Relaxed surfaces of W3Ge (P4/nmm)

Miller indices refer to the conventional cell with roughly a = 3.2 Å, c = 12.3 Å. A slab's termination, or an adsorbate's site, needn't be the most stable one. Unless it was free, the lattice is the bulk crystal's, which may come from another functional.

A (001) slab with H added as an adsorbate (Ge8HW24), relaxed in r2SCAN with the first 20 atoms held:
33
Lattice="6.4212 0 0 0 6.4212 0 0 0 25.2192" pbc="T T F"
Ge 2.408 2.408 6.103
Ge 5.619 2.408 6.103
Ge 2.408 5.619 6.103
Ge 5.619 5.619 6.103
W 0.803 0.803 7.497
W 4.013 0.803 7.497
W 0.803 4.013 7.497
W 4.013 4.013 7.497
W 2.408 2.408 8.987
W 5.619 2.408 8.987
W 2.408 5.619 8.987
W 5.619 5.619 8.987
W 0.803 0.803 10.604
W 4.013 0.803 10.604
W 0.803 4.013 10.604
W 4.013 4.013 10.604
W 2.408 2.408 12.115
W 5.619 2.408 12.115
W 2.408 5.619 12.115
W 5.619 5.619 12.115
W 0.803 0.803 13.703
W 4.013 0.803 13.743
W 0.803 4.013 13.743
W 4.013 4.013 13.728
W 2.397 2.397 15.221
W 5.63 2.397 15.221
W 2.397 5.63 15.221
W 5.63 5.63 15.221
Ge 0.803 0.803 16.644
Ge 4.013 4.013 16.601
Ge 4.013 0.803 16.651
Ge 0.803 4.013 16.651
H 0.803 0.803 18.177

A (001) slab with H added as an adsorbate (Ge8HW24), relaxed in r2SCAN with the first 20 atoms held:
33
Lattice="6.4212 0 0 0 6.4212 0 0 0 25.2192" pbc="T T F"
Ge 2.408 2.408 6.103
Ge 5.619 2.408 6.103
Ge 2.408 5.619 6.103
Ge 5.619 5.619 6.103
W 0.803 0.803 7.497
W 4.013 0.803 7.497
W 0.803 4.013 7.497
W 4.013 4.013 7.497
W 2.408 2.408 8.987
W 5.619 2.408 8.987
W 2.408 5.619 8.987
W 5.619 5.619 8.987
W 0.803 0.803 10.604
W 4.013 0.803 10.604
W 0.803 4.013 10.604
W 4.013 4.013 10.604
W 2.408 2.408 12.115
W 5.619 2.408 12.115
W 2.408 5.619 12.115
W 5.619 5.619 12.115
W 0.802 0.804 13.733
W 4.014 0.804 13.733
W 0.802 4.012 13.733
W 4.014 4.012 13.733
W 2.408 2.408 15.249
W 2.408 5.619 15.176
W 5.619 5.619 15.249
W 5.619 2.408 15.294
Ge 0.825 0.78 16.611
Ge 3.991 0.78 16.611
Ge 0.825 4.036 16.611
Ge 3.991 4.036 16.611
H 5.619 2.408 17.036
